Relaxed crystal structures

Bi2InS4Cl (C2/m), relaxed in r2SCAN+rVV10:
{"group": "C2/m", "cell": {"a": 12.382, "b": 3.908, "c": 8.47, "beta": 115.01}, "sites": [["Bi", "4i", 0.2035, 0, 0.7234], ["In", "2a", 0, 0, 0], ["S", "4i", 0.1623, 0, 0.3179], ["S", "4i", 0.3749, 0, 0.0549], ["Cl", "2d", 0, 0.5, 0.5]]}

LuBi2S4Cl (C2/m), relaxed in r2SCAN+rVV10:
{"group": "C2/m", "cell": {"a": 12.549, "b": 3.916, "c": 8.47, "beta": 114.73}, "sites": [["Bi", "4i", 0.207, 0, 0.7209], ["Lu", "2a", 0, 0, 0], ["S", "4i", 0.1632, 0, 0.3243], ["S", "4i", 0.3746, 0, 0.0555], ["Cl", "2d", 0, 0.5, 0.5]]}

Bi2InSe4Cl (C2/m), relaxed in r2SCAN+rVV10:
{"group": "C2/m", "cell": {"a": 12.873, "b": 4.047, "c": 8.981, "beta": 116.57}, "sites": [["Bi", "4i", 0.201, 0, 0.728], ["In", "2a", 0, 0, 0], ["Se", "4i", 0.1649, 0, 0.3182], ["Se", "4i", 0.3758, 0, 0.0598], ["Cl", "2d", 0, 0.5, 0.5]]}

YBi2S4Br (C2/m), relaxed in r2SCAN+rVV10:
{"group": "C2/m", "cell": {"a": 12.87, "b": 3.976, "c": 8.513, "beta": 113.85}, "sites": [["Bi", "4i", 0.2124, 0, 0.7258], ["Y", "2a", 0, 0, 0], ["S", "4i", 0.1654, 0, 0.3255], ["S", "4i", 0.3722, 0, 0.0541], ["Br", "2d", 0, 0.5, 0.5]]}

LaBi2S4Br (C2/m), relaxed in r2SCAN+rVV10:
{"group": "C2/m", "cell": {"a": 13.358, "b": 4.115, "c": 8.205, "beta": 111.28}, "sites": [["Bi", "4i", 0.2111, 0, 0.7205], ["La", "2a", 0, 0, 0], ["S", "4i", 0.1747, 0, 0.334], ["S", "4i", 0.3638, 0, 0.0499], ["Br", "2d", 0, 0.5, 0.5]]}

YBi2Se4Cl (C2/m), relaxed in r2SCAN+rVV10:
{"group": "C2/m", "cell": {"a": 13.155, "b": 4.086, "c": 9.004, "beta": 115.82}, "sites": [["Bi", "4i", 0.2078, 0, 0.7263], ["Y", "2a", 0, 0, 0], ["Se", "4i", 0.1672, 0, 0.3283], ["Se", "4i", 0.3735, 0, 0.0612], ["Cl", "2d", 0, 0.5, 0.5]]}

LuBi2O4Br (P4/mmm), relaxed in r2SCAN+rVV10:
{"group": "P4/mmm", "cell": {"a": 3.836, "c": 9.123}, "sites": [["Lu", "1a", 0, 0, 0], ["Bi", "2h", 0.5, 0.5, 0.2691], ["O", "4i", 0, 0.5, 0.1466], ["Br", "1b", 0, 0, 0.5]]}

LuBi2S4Cl (C2/m), relaxed in r2SCAN:
{"group": "C2/m", "cell": {"a": 12.693, "b": 3.926, "c": 8.721, "beta": 116}, "sites": [["Bi", "4i", 0.2081, 0, 0.7276], ["Lu", "2a", 0, 0, 0], ["S", "4i", 0.1668, 0, 0.3198], ["S", "4i", 0.3762, 0, 0.0546], ["Cl", "2d", 0, 0.5, 0.5]]}
